Relaxed structures from a DFT study of Al substituting for Co at the Σ11 (113)[1-10] symmetric tilt grain boundary in fluorite CoSi2

They can include metastable forms and reference structures, such as a clean host or a free molecule. Learned potentials proposed many of the starting structures, and made any amorphous part.

A periodic cell (AlCo31Si64), relaxed in r2SCAN:
96
Lattice="10.6311 0 0 0 10.6311 0 0 0 10.6311" pbc="T T T"
Si 1.306 1.333 1.329
Si 9.323 1.335 1.332
Si 1.321 3.994 1.33
Si 3.981 4.009 1.329
Si 6.646 4.01 1.333
Si 9.308 3.992 1.326
Si 1.324 6.637 1.326
Si 3.98 6.623 1.334
Si 6.648 6.621 1.327
Si 9.305 6.641 1.331
Si 1.304 9.3 1.332
Si 9.324 9.297 1.329
Si 3.883 1.434 1.431
Si 6.746 1.429 1.427
Si 3.885 9.199 1.425
Si 6.744 9.203 1.431
Co 2.652 0 2.659
Co 7.978 0.001 2.661
Co 5.314 2.664 2.66
Co 10.63 2.663 2.66
Co 2.652 5.316 2.66
Co 7.976 5.316 2.659
Co 5.315 7.969 2.66
Co 10.629 7.969 2.659
Si 1.322 1.334 3.991
Si 3.982 1.332 4.005
Si 6.645 1.335 4.008
Si 9.307 1.331 3.987
Si 1.327 3.987 3.985
Si 3.983 3.994 3.991
Si 6.646 3.991 3.988
Si 9.301 3.991 3.988
Si 1.324 6.645 3.989
Si 3.985 6.638 3.987
Si 6.644 6.641 3.992
Si 9.304 6.64 3.984
Si 1.324 9.298 3.986
Si 3.98 9.3 4.008
Si 6.648 9.297 4.004
Si 9.305 9.303 3.992
Co -0.001 0 5.313
Co 5.314 0 5.313
Co 2.652 2.663 5.314
Co 7.976 2.662 5.313
Co 5.314 5.316 5.313
Co 10.63 5.316 5.313
Co 2.653 7.97 5.313
Co 7.976 7.969 5.312
Si 1.324 1.329 6.634
Si 3.98 1.334 6.622
Si 6.649 1.332 6.617
Si 9.305 1.334 6.639
Si 1.325 3.991 6.642
Si 3.985 3.991 6.634
Si 6.644 3.994 6.638
Si 9.305 3.987 6.637
Si 1.327 6.641 6.637
Si 3.982 6.641 6.638
Si 6.646 6.638 6.635
Si 9.302 6.644 6.641
Si 1.322 9.301 6.639
Si 3.984 9.296 6.618
Si 6.646 9.3 6.621
Si 9.307 9.298 6.634
Co 2.651 -0.001 7.966
Co 7.977 0.001 7.966
Co -0.001 2.663 7.967
Co 5.315 2.663 7.966
Co 2.653 5.316 7.967
Co 7.977 5.316 7.966
Co 5.315 7.968 7.967
Co 10.63 7.969 7.966
Si 3.885 1.43 9.195
Si 6.744 1.432 9.2
Si 3.883 9.202 9.2
Si 6.746 9.198 9.195
Si 1.305 1.334 9.297
Si 9.325 1.332 9.293
Si 1.324 3.991 9.295
Si 3.981 4.011 9.298
Si 6.649 4.009 9.292
Si 9.305 3.994 9.3
Si 1.321 6.64 9.299
Si 3.983 6.621 9.293
Si 6.648 6.623 9.297
Si 9.307 6.638 9.296
Si 1.306 9.297 9.294
Si 9.323 9.299 9.296
Co -0.001 0 10.628
Al 5.314 0.001 10.628
Co 2.652 2.663 10.628
Co 7.976 2.663 10.628
Co 5.315 5.316 10.629
Co 10.63 5.316 10.628
Co 2.652 7.967 10.628
Co 7.977 7.97 10.629

A periodic cell (AlCo59Si120), relaxed in r2SCAN with the first 26 atoms held:
180
Lattice="9.3966 6.233 0 -5.638 6.233 0 0 0 24.167" pbc="T T T"
Si -1.751 3.025 0.036
Si 1.753 2.995 0.038
Si 3.632 9.229 0.038
Si 0.128 9.258 0.036
Si -3.774 4.719 1.103
Si 3.744 4.719 1.103
Si 0.012 4.784 1.135
Si 1.891 11.017 1.135
Si -1.89 6.442 1.382
Si 5.627 6.442 1.382
Si 0.009 0.153 1.489
Si 1.889 6.386 1.489
Si 1.903 6.186 22.574
Si 3.783 12.419 22.574
Si -1.891 6.326 22.694
Si 5.626 6.326 22.694
Co -0.003 2.228 22.853
Co 1.876 8.461 22.853
Si -3.765 4.527 23.04
Si 3.752 4.527 23.04
Si -0.001 4.692 23.037
Si 1.878 10.925 23.037
Co -3.831 6.83 24.094
Co 3.687 6.83 24.094
Co 0.06 6.886 24.142
Co 7.578 6.886 24.142
Co -1.872 4.11 2.026
Co 5.644 4.109 2.025
Co 3.75 10.278 2.049
Co 1.869 4.045 2.051
Si 1.883 1.767 2.283
Si 0 8.032 2.28
Si 3.761 8 2.284
Si 7.517 8.034 2.28
Si -0.013 3.494 3.284
Si 3.768 3.487 3.264
Si 1.868 9.719 3.276
Si 5.651 9.722 3.263
Co -1.874 7.444 3.444
Co 5.643 7.445 3.446
Co -0.002 1.218 3.479
Co 1.878 7.446 3.475
Si -1.873 5.204 4.043
Si 1.875 5.197 4.039
Si 5.638 5.203 4.039
Si 3.76 11.431 4.034
Si -3.75 6.884 4.713
Si -0.006 6.895 4.732
Si 3.766 6.883 4.713
Si 7.512 6.897 4.734
Co -3.751 4.632 5.23
Co 3.757 4.63 5.231
Co 1.878 10.867 5.233
Co -0.003 4.641 5.254
Si -0.001 2.338 5.542
Si -1.872 8.558 5.534
Si 1.88 8.562 5.541
Si 5.645 8.562 5.534
Si -1.883 4.076 6.434
Si 1.88 4.062 6.415
Si 5.633 4.052 6.402
Si 3.765 10.283 6.392
Co 1.886 1.757 6.716
Co 3.764 7.982 6.72
Co 0 7.995 6.75
Co 7.516 8.015 6.756
Si -3.75 5.748 7.212
Si 0.004 5.742 7.245
Si 3.741 5.741 7.215
Si 7.529 5.762 7.185
Si 0.009 1.216 7.923
Si -1.883 7.432 7.948
Si 1.885 7.419 7.929
Si 5.641 7.437 7.945
Co 5.625 5.187 8.447
Co 3.779 11.407 8.444
Co -1.889 5.203 8.507
Co 1.882 5.178 8.496
Si -1.884 2.921 8.726
Si 1.903 2.875 8.659
Si -0.018 9.113 8.72
Si 3.787 9.096 8.662
Si 1.831 10.754 9.416
Si -3.7 4.604 9.684
Si 3.833 4.597 9.657
Si -0.066 4.658 9.673
Co 0.039 2.394 9.979
Co -1.89 8.528 10.01
Co 1.916 8.547 9.973
Co 5.625 8.541 10.025
Si 0.062 0.138 10.329
Si 5.628 6.201 10.475
Si 1.864 6.284 10.482
Si -1.882 6.165 10.613
Co 1.903 4.019 10.771
Co 3.652 10.356 10.765
Si 3.768 7.778 10.942
Si 7.555 7.974 10.94
Si 1.891 1.592 10.952
Si 0.013 7.947 10.961
Al 7.642 5.543 12.005
Co 0.07 5.666 12.006
Si 3.682 3.243 12.122
Si 0.135 3.305 12.124
Co 3.741 5.604 12.063
Co -3.879 5.664 12.078
Si 2.085 9.249 12.148
Si 5.416 9.539 12.112
Si 1.871 1.534 13.215
Si 0.013 7.745 13.2
Si 3.745 7.682 13.225
Si 7.541 7.823 13.196
Si -1.892 6.058 13.467
Si 1.88 6.059 13.561
Si 5.596 6.089 13.604
Si -5.589 6.199 13.733
Co -1.88 8.382 14.122
Co 5.63 8.415 14.103
Co 0.008 2.263 14.154
Co 1.891 8.369 14.19
Si 3.755 4.441 14.401
Si -3.759 4.471 14.395
Si -0.014 4.526 14.387
Si 1.865 10.608 14.532
Si -1.897 2.79 15.379
Si 1.903 2.767 15.398
Si -0.016 8.975 15.387
Si 3.775 8.984 15.404
Co -1.893 5.064 15.549
Co 1.881 5.036 15.581
Co 5.624 5.034 15.59
Co 3.756 11.264 15.611
Si 5.637 7.291 16.141
Si -0.002 1.073 16.153
Si -1.882 7.293 16.154
Si 1.876 7.273 16.186
Si -0.01 5.604 16.823
Si -3.753 5.601 16.859
Si 3.756 5.591 16.862
Si 7.507 5.615 16.855
Co 7.512 7.867 17.339
Co 1.877 1.62 17.355
Co 3.766 7.845 17.361
Co -0.006 7.852 17.362
Si -1.888 3.938 17.646
Si 1.883 3.923 17.658
Si 5.629 3.916 17.669
Si 3.761 10.145 17.673
Si -0.005 2.196 18.527
Si -1.884 8.419 18.542
Si 1.882 8.424 18.534
Si 5.643 8.421 18.541
Co -0.004 4.504 18.822
Co 1.877 10.735 18.833
Co -3.758 4.486 18.865
Co 3.756 4.485 18.871
Si -3.766 6.744 19.347
Si 7.522 6.749 19.339
Si 0.005 6.746 19.35
Si 3.752 6.741 19.352
Si 1.87 5.057 20.049
Si 3.754 11.292 20.05
Si -1.874 5.058 20.052
Si 5.642 5.058 20.055
Co -0.002 1.072 20.595
Co -1.879 7.292 20.601
Co 1.879 7.302 20.601
Co 5.641 7.294 20.599
Si 3.763 3.346 20.836
Si -0.01 3.388 20.768
Si 1.872 9.617 20.771
Si 5.644 9.581 20.834
Si 1.95 1.624 21.771
Si -0.08 7.878 21.791
Si 3.83 7.858 21.771
Si 7.439 7.879 21.789
Co 1.85 3.907 22.085
Co -1.854 3.96 22.1
Co 5.662 3.959 22.101
Co 3.729 10.141 22.085

A periodic cell (AlCo59Si120), relaxed in r2SCAN with the first 26 atoms held:
180
Lattice="9.3966 6.233 0 -5.638 6.233 0 0 0 24.167" pbc="T T T"
Si -1.751 3.025 0.036
Si 1.753 2.995 0.038
Si 3.632 9.229 0.038
Si 0.128 9.258 0.036
Si -3.774 4.719 1.103
Si 3.744 4.719 1.103
Si 0.012 4.784 1.135
Si 1.891 11.017 1.135
Si -1.89 6.442 1.382
Si 5.627 6.442 1.382
Si 0.009 0.153 1.489
Si 1.889 6.386 1.489
Si 1.903 6.186 22.574
Si 3.783 12.419 22.574
Si -1.891 6.326 22.694
Si 5.626 6.326 22.694
Co -0.003 2.228 22.853
Co 1.876 8.461 22.853
Si -3.765 4.527 23.04
Si 3.752 4.527 23.04
Si -0.001 4.692 23.037
Si 1.878 10.925 23.037
Co -3.831 6.83 24.094
Co 3.687 6.83 24.094
Co 0.06 6.886 24.142
Co 7.578 6.886 24.142
Co -1.872 4.11 2.031
Co 5.643 4.11 2.032
Co 3.749 10.277 2.05
Co 1.87 4.046 2.054
Si 1.883 1.768 2.291
Si -0.001 8.032 2.283
Si 3.763 7.999 2.287
Si 7.516 8.032 2.285
Si -0.011 3.495 3.29
Si 3.768 3.492 3.276
Si 1.868 9.722 3.284
Si 5.645 9.718 3.267
Co -0.003 1.215 3.48
Co -1.871 7.443 3.452
Co 1.878 7.447 3.479
Co 5.641 7.439 3.453
Si 1.88 5.193 4.047
Si 3.756 11.429 4.038
Si -1.877 5.2 4.053
Si 5.637 5.198 4.054
Si -3.752 6.88 4.719
Si -0.002 6.892 4.739
Si 3.763 6.88 4.723
Si 7.51 6.893 4.742
Co -3.763 4.623 5.236
Co 1.881 10.867 5.249
Co 0.003 4.638 5.266
Co 3.757 4.628 5.26
Si -0.004 2.331 5.545
Si -1.869 8.554 5.545
Si 1.879 8.563 5.549
Si 5.638 8.553 5.545
Si -1.889 4.065 6.425
Si 1.88 4.06 6.441
Si 5.643 4.056 6.429
Si 3.758 10.288 6.425
Co 1.877 1.752 6.718
Co 3.754 7.974 6.736
Co 0.009 7.989 6.768
Co 7.52 8.008 6.761
Si -3.778 5.742 7.219
Si 7.531 5.748 7.229
Si 0.011 5.736 7.251
Si 3.751 5.732 7.253
Si 0 1.205 7.948
Si -1.879 7.426 7.935
Si 5.635 7.43 7.949
Si 1.888 7.421 7.957
Co -1.912 5.197 8.477
Co 5.656 5.193 8.48
Co 3.758 11.427 8.498
Co 1.884 5.137 8.581
Si 1.898 2.835 8.665
Si -1.894 2.902 8.728
Si 0.011 9.132 8.729
Si 3.768 9.107 8.671
Si -0.109 4.637 9.605
Si 3.869 4.594 9.638
Si -3.696 4.603 9.669
Si 1.817 10.868 9.659
Co 0.045 2.382 10.017
Co -1.894 8.524 9.999
Co 5.613 8.525 10.009
Co 1.912 8.594 10.006
Si 1.876 6.373 10.442
Si -0.044 0.074 10.475
Si -1.868 6.148 10.584
Si 5.646 6.156 10.585
Co 3.763 10.272 10.767
Si 1.893 1.476 10.917
Si 0.014 7.934 10.948
Si 7.509 7.941 10.942
Si 3.773 7.808 10.971
Al 1.851 4.013 11.084
Co 3.708 5.494 12.016
Co 0.024 5.636 11.98
Co 7.587 5.707 12.01
Co -3.826 5.639 12.055
Si 2.038 9.512 12.126
Si 5.491 9.48 12.121
Si -0.266 3.249 12.163
Si 3.959 3.164 12.152
Si 1.865 1.567 13.185
Si 0.015 7.714 13.205
Si 3.754 7.66 13.213
Si 7.516 7.751 13.21
Si 5.647 6.029 13.486
Si -1.905 6.053 13.49
Si 1.881 6.057 13.563
Si 3.763 12.354 13.577
Co -1.872 8.359 14.146
Co 1.89 8.413 14.116
Co 5.625 8.383 14.112
Co -0.007 2.208 14.159
Si 3.759 4.426 14.406
Si -3.762 4.458 14.376
Si -0.006 4.478 14.423
Si 1.881 10.701 14.386
Si 1.89 2.749 15.385
Si -1.908 2.757 15.383
Si 0.011 8.979 15.373
Si 3.764 8.988 15.369
Co -1.891 5.04 15.548
Co 5.637 5.03 15.543
Co 1.884 5.03 15.571
Co 3.759 11.27 15.562
Si -0.001 1.053 16.146
Si 1.883 7.284 16.136
Si 5.634 7.278 16.137
Si -1.88 7.276 16.162
Si -3.761 5.588 16.84
Si -0.005 5.599 16.82
Si 3.767 5.589 16.838
Si 7.513 5.598 16.814
Co 0.005 7.848 17.346
Co 3.76 7.847 17.343
Co 7.511 7.847 17.345
Co 1.879 1.609 17.354
Si -1.887 3.923 17.643
Si 1.883 3.915 17.647
Si 5.633 3.921 17.64
Si 3.763 10.151 17.64
Si -0.004 2.19 18.52
Si -1.875 8.417 18.532
Si 1.882 8.423 18.52
Si 5.637 8.416 18.532
Co 0 4.499 18.816
Co 1.879 10.733 18.813
Co -3.759 4.481 18.856
Co 3.759 4.482 18.854
Si -3.767 6.738 19.345
Si 0.008 6.742 19.341
Si 3.752 6.74 19.338
Si 7.523 6.742 19.34
Si -1.873 5.053 20.045
Si 1.875 5.054 20.041
Si 5.645 5.053 20.043
Si 3.753 11.286 20.04
Co -0.001 1.069 20.595
Co -1.877 7.29 20.594
Co 1.881 7.302 20.594
Co 5.639 7.29 20.594
Si 3.764 3.348 20.828
Si -0.008 3.385 20.763
Si 1.873 9.62 20.762
Si 5.643 9.58 20.828
Si 1.951 1.624 21.768
Si -0.079 7.878 21.785
Si 3.831 7.857 21.769
Si 7.437 7.878 21.786
Co 1.85 3.908 22.083
Co -1.855 3.959 22.098
Co 5.663 3.96 22.096
Co 3.729 10.141 22.083

A periodic cell (AlCo59Si120), relaxed in r2SCAN with the first 26 atoms held:
180
Lattice="9.3966 6.233 0 -5.638 6.233 0 0 0 24.167" pbc="T T T"
Si -1.751 3.025 0.036
Si 1.753 2.995 0.038
Si 3.632 9.229 0.038
Si 0.128 9.258 0.036
Si -3.774 4.719 1.103
Si 3.744 4.719 1.103
Si 0.012 4.784 1.135
Si 1.891 11.017 1.135
Si -1.89 6.442 1.382
Si 5.627 6.442 1.382
Si 0.009 0.153 1.489
Si 1.889 6.386 1.489
Si 1.903 6.186 22.574
Si 3.783 12.419 22.574
Si -1.891 6.326 22.694
Si 5.626 6.326 22.694
Co -0.003 2.228 22.853
Co 1.876 8.461 22.853
Si -3.765 4.527 23.04
Si 3.752 4.527 23.04
Si -0.001 4.692 23.037
Si 1.878 10.925 23.037
Co -3.831 6.83 24.094
Co 3.687 6.83 24.094
Co 0.06 6.886 24.142
Co 7.578 6.886 24.142
Co 1.87 4.045 2.049
Co -1.871 4.109 2.031
Co 5.643 4.11 2.032
Co 3.749 10.28 2.054
Si 1.884 1.765 2.281
Si 0.001 8.031 2.279
Si 3.763 8.002 2.284
Si 7.517 8.03 2.28
Si -0.011 3.484 3.283
Si 3.766 3.486 3.268
Si 1.868 9.733 3.284
Si 5.648 9.723 3.272
Co -1.873 7.437 3.447
Co 5.645 7.441 3.447
Co -0.001 1.211 3.475
Co 1.879 7.449 3.479
Si -1.87 5.193 4.048
Si 1.878 5.199 4.024
Si 5.636 5.2 4.047
Si 3.76 11.421 4.05
Si -3.754 6.862 4.693
Si -0.003 6.887 4.72
Si 3.769 6.886 4.701
Si 7.513 6.889 4.732
Co -3.744 4.625 5.254
Co 0.007 4.619 5.264
Co 3.749 4.623 5.253
Co 1.87 10.878 5.263
Si -0.012 2.297 5.545
Si -1.877 8.537 5.525
Si 1.883 8.582 5.52
Si 5.664 8.556 5.532
Si 1.879 3.935 6.344
Si -1.883 4.036 6.449
Si 5.64 4.06 6.44
Si 3.761 10.305 6.424
Co 1.882 1.681 6.714
Co -0.007 8.017 6.74
Co 3.782 8.015 6.702
Co 7.518 7.977 6.769
Si -0.093 5.78 7.176
Si 3.878 5.801 7.159
Si -3.755 5.687 7.272
Si 7.511 5.716 7.272
Si -0.014 1.144 7.947
Si 1.896 7.564 7.865
Si -1.873 7.403 7.951
Si 5.648 7.426 7.968
Al 1.91 5.2 8.534
Co 3.754 11.383 8.521
Co -1.839 5.171 8.55
Co 5.603 5.162 8.556
Si 1.88 2.662 8.68
Si -1.879 2.87 8.74
Si -0.014 9.095 8.747
Si 3.789 9.078 8.687
Si -3.691 4.589 9.694
Si 1.814 10.787 9.675
Si -0.247 4.546 9.943
Co 0.025 2.297 10.009
Si 4.034 4.507 9.977
Co 1.902 8.422 10.001
Co -1.91 8.464 10.035
Co 5.636 8.508 10.024
Si 9.371 6.255 10.511
Co 1.89 4.076 10.553
Si -1.929 6.15 10.677
Si 5.706 6.166 10.653
Co 3.747 10.203 10.774
Si 1.87 6.281 10.918
Si 1.856 1.561 11.002
Si 3.8 7.777 10.978
Si -0.016 7.892 10.977
Si 7.533 7.916 10.975
Co 7.594 5.64 12.029
Si 0.08 3.213 12.14
Si 3.645 3.183 12.145
Co 3.75 5.548 12.135
Co -3.848 5.61 12.072
Co -0.008 5.61 12.112
Si 2.007 9.472 12.128
Si 5.515 9.466 12.134
Si 3.76 7.71 13.242
Si -0.008 7.785 13.216
Si 7.536 7.767 13.209
Si 1.855 1.481 13.252
Si 5.669 6.049 13.524
Si -1.901 6.054 13.529
Si 1.867 6.11 13.633
Si 3.74 12.334 13.602
Co -1.899 8.383 14.147
Co 1.886 8.427 14.144
Co 5.639 8.384 14.132
Co 0.003 2.208 14.167
Si -3.764 4.454 14.397
Si -0.006 4.487 14.401
Si 3.755 4.455 14.407
Si 1.879 10.707 14.398
Si -1.892 2.768 15.382
Si 1.881 2.771 15.4
Si -0.008 8.999 15.381
Si 3.768 8.996 15.39
Co -1.894 5.044 15.57
Co 1.878 5.043 15.601
Co 5.638 5.04 15.568
Co 3.76 11.272 15.589
Si 0 1.057 16.158
Si -1.884 7.284 16.164
Si 1.88 7.297 16.157
Si 5.636 7.285 16.153
Si -0.011 5.607 16.828
Si 3.765 5.596 16.85
Si 7.513 5.604 16.828
Si -3.76 5.595 16.855
Co -0.003 7.858 17.35
Co 1.879 1.619 17.362
Co 3.76 7.853 17.358
Co 7.514 7.854 17.35
Si -1.888 3.926 17.653
Si 1.882 3.922 17.662
Si 5.632 3.928 17.653
Si 3.762 10.155 17.656
Si -0.004 2.196 18.529
Si -1.878 8.423 18.541
Si 1.878 8.428 18.527
Si 5.64 8.421 18.54
Co -0.003 4.504 18.825
Co 1.879 10.736 18.825
Co -3.759 4.484 18.867
Co 3.76 4.487 18.865
Si -3.767 6.741 19.348
Si 0.006 6.747 19.342
Si 3.751 6.742 19.345
Si 7.523 6.745 19.343
Si 1.873 5.057 20.047
Si 3.753 11.289 20.048
Si -1.874 5.057 20.053
Si 5.644 5.057 20.051
Co -0.001 1.07 20.597
Co -1.877 7.292 20.598
Co 1.879 7.303 20.596
Co 5.64 7.292 20.598
Si 3.764 3.348 20.833
Si -0.008 3.386 20.768
Si 1.872 9.62 20.769
Si 5.643 9.58 20.834
Si 1.951 1.624 21.772
Si -0.08 7.878 21.788
Si 3.83 7.857 21.77
Si 7.437 7.878 21.79
Co 1.85 3.908 22.085
Co -1.854 3.959 22.1
Co 5.662 3.959 22.1
Co 3.729 10.141 22.086

A periodic cell (AlCo59Si120), relaxed in r2SCAN with the first 26 atoms held:
180
Lattice="9.3966 6.233 0 -5.638 6.233 0 0 0 24.167" pbc="T T T"
Si -1.751 3.025 0.036
Si 1.753 2.995 0.038
Si 3.632 9.229 0.038
Si 0.128 9.258 0.036
Si -3.774 4.719 1.103
Si 3.744 4.719 1.103
Si 0.012 4.784 1.135
Si 1.891 11.017 1.135
Si -1.89 6.442 1.382
Si 5.627 6.442 1.382
Si 0.009 0.153 1.489
Si 1.889 6.386 1.489
Si 1.903 6.186 22.574
Si 3.783 12.419 22.574
Si -1.891 6.326 22.694
Si 5.626 6.326 22.694
Co -0.003 2.228 22.853
Co 1.876 8.461 22.853
Si -3.765 4.527 23.04
Si 3.752 4.527 23.04
Si -0.001 4.692 23.037
Si 1.878 10.925 23.037
Co -3.831 6.83 24.094
Co 3.687 6.83 24.094
Co 0.06 6.886 24.142
Co 7.578 6.886 24.142
Co 1.87 4.044 2.05
Co -1.873 4.107 2.026
Co 5.645 4.108 2.027
Co 3.749 10.277 2.05
Si 1.882 1.765 2.283
Si 0 8.031 2.28
Si 3.763 7.999 2.284
Si 7.517 8.031 2.28
Si -0.012 3.487 3.28
Si 3.769 3.486 3.266
Si 1.868 9.722 3.283
Si 5.648 9.72 3.266
Co -1.874 7.441 3.445
Co 5.644 7.441 3.446
Co -0.003 1.212 3.476
Co 1.879 7.446 3.476
Si -1.876 5.199 4.044
Si 1.879 5.193 4.039
Si 5.642 5.199 4.045
Si 3.758 11.425 4.04
Si -3.752 6.876 4.709
Si -0.005 6.888 4.73
Si 3.767 6.877 4.712
Si 7.513 6.889 4.736
Co -3.756 4.627 5.237
Co -0.001 4.633 5.246
Co 3.762 4.627 5.237
Co 1.879 10.867 5.25
Si -0.005 2.328 5.543
Si -1.873 8.553 5.533
Si 1.879 8.561 5.542
Si 5.648 8.555 5.535
Si -1.881 4.057 6.424
Si 1.881 4.05 6.409
Si 5.637 4.058 6.422
Si 3.763 10.285 6.413
Co 1.879 1.742 6.708
Co 0.001 7.994 6.745
Co 3.765 7.978 6.712
Co 7.518 7.994 6.755
Si -3.761 5.733 7.228
Si 0.008 5.738 7.23
Si 3.754 5.734 7.226
Si 7.531 5.738 7.236
Si 0.007 1.188 7.936
Si -1.884 7.418 7.926
Si 1.888 7.419 7.923
Si 5.635 7.422 7.938
Co -1.878 5.181 8.484
Co 1.88 5.172 8.477
Co 5.638 5.181 8.485
Co 3.77 11.406 8.487
Si -1.881 2.892 8.725
Si 1.885 2.856 8.651
Si -0.004 9.127 8.712
Si 3.775 9.09 8.656
Si -0.068 4.615 9.649
Si 1.822 10.847 9.643
Si -3.673 4.592 9.673
Si 3.832 4.591 9.658
Co 0.034 2.331 9.983
Co -1.903 8.505 9.977
Co 5.618 8.509 10.003
Co 1.912 8.561 9.963
Si -0.01 0.057 10.459
Si 5.658 6.173 10.535
Si 1.858 6.287 10.45
Si -1.867 6.138 10.585
Co 1.876 4.013 10.735
Co 3.781 10.242 10.747
Si 1.887 1.542 10.932
Si 3.755 7.789 10.937
Si 0.007 7.929 10.908
Si 7.535 7.962 10.944
Co 3.665 5.586 12.006
Co 7.624 5.641 11.954
Co 0.068 5.662 11.996
Si 3.622 3.184 12.055
Si 0.134 3.263 12.101
Co -3.792 5.572 12.066
Si 2.01 9.448 12.058
Si 5.524 9.43 12.116
Si 0.003 7.78 13.135
Si 1.893 1.469 13.195
Si 5.656 6.006 13.189
Si 3.716 7.682 13.209
Si 7.552 7.754 13.174
Si -1.863 6.032 13.459
Si 1.828 6.123 13.546
Si 3.8 12.353 13.532
Co 0.028 2.202 14.116
Co 5.624 8.26 14.122
Co -1.872 8.401 14.104
Co 1.862 8.476 14.125
Si 3.627 4.457 14.19
Si 2.01 10.748 14.176
Si -3.752 4.405 14.362
Si 0.001 4.474 14.369
Si -1.867 2.758 15.346
Si 1.897 2.762 15.371
Si -0.024 8.838 15.403
Si 3.755 9.002 15.366
Co -1.889 5.024 15.52
Al 5.633 5.084 15.506
Co 3.76 11.283 15.54
Co 1.903 5.055 15.551
Si 0.03 1.088 16.123
Si -1.898 7.254 16.129
Si 1.874 7.308 16.135
Si 5.636 7.444 16.241
Si -3.752 5.593 16.821
Si -0.009 5.564 16.794
Si 3.635 5.675 16.941
Si 7.655 5.687 16.899
Co 1.889 1.618 17.342
Co -0.012 7.782 17.369
Co 3.745 7.892 17.37
Co 7.536 7.892 17.354
Si -1.883 3.949 17.639
Si 1.871 3.908 17.64
Si 3.776 10.172 17.642
Si 5.625 3.788 17.743
Si 0.018 2.199 18.529
Si -1.89 8.389 18.549
Si 1.868 8.407 18.545
Si 5.646 8.45 18.566
Co 0.006 4.502 18.817
Co 3.772 4.481 18.839
Co 1.856 10.737 18.789
Co -3.76 4.503 18.853
Si -3.765 6.751 19.346
Si 0.001 6.73 19.378
Si 3.753 6.753 19.363
Si 7.524 6.759 19.354
Si -1.872 5.059 20.048
Si 1.878 5.055 20.046
Si 3.746 11.292 20.04
Si 5.645 5.071 20.07
Co -0.003 1.069 20.595
Co -1.88 7.295 20.609
Co 1.882 7.301 20.602
Co 5.641 7.302 20.597
Si 3.764 3.348 20.83
Si -0.01 3.388 20.767
Si 1.871 9.624 20.762
Si 5.644 9.596 20.833
Si 1.947 1.622 21.774
Si -0.079 7.877 21.796
Si 3.832 7.861 21.778
Si 7.438 7.882 21.792
Co 1.852 3.909 22.078
Co -1.855 3.961 22.098
Co 5.663 3.96 22.096
Co 3.726 10.146 22.076
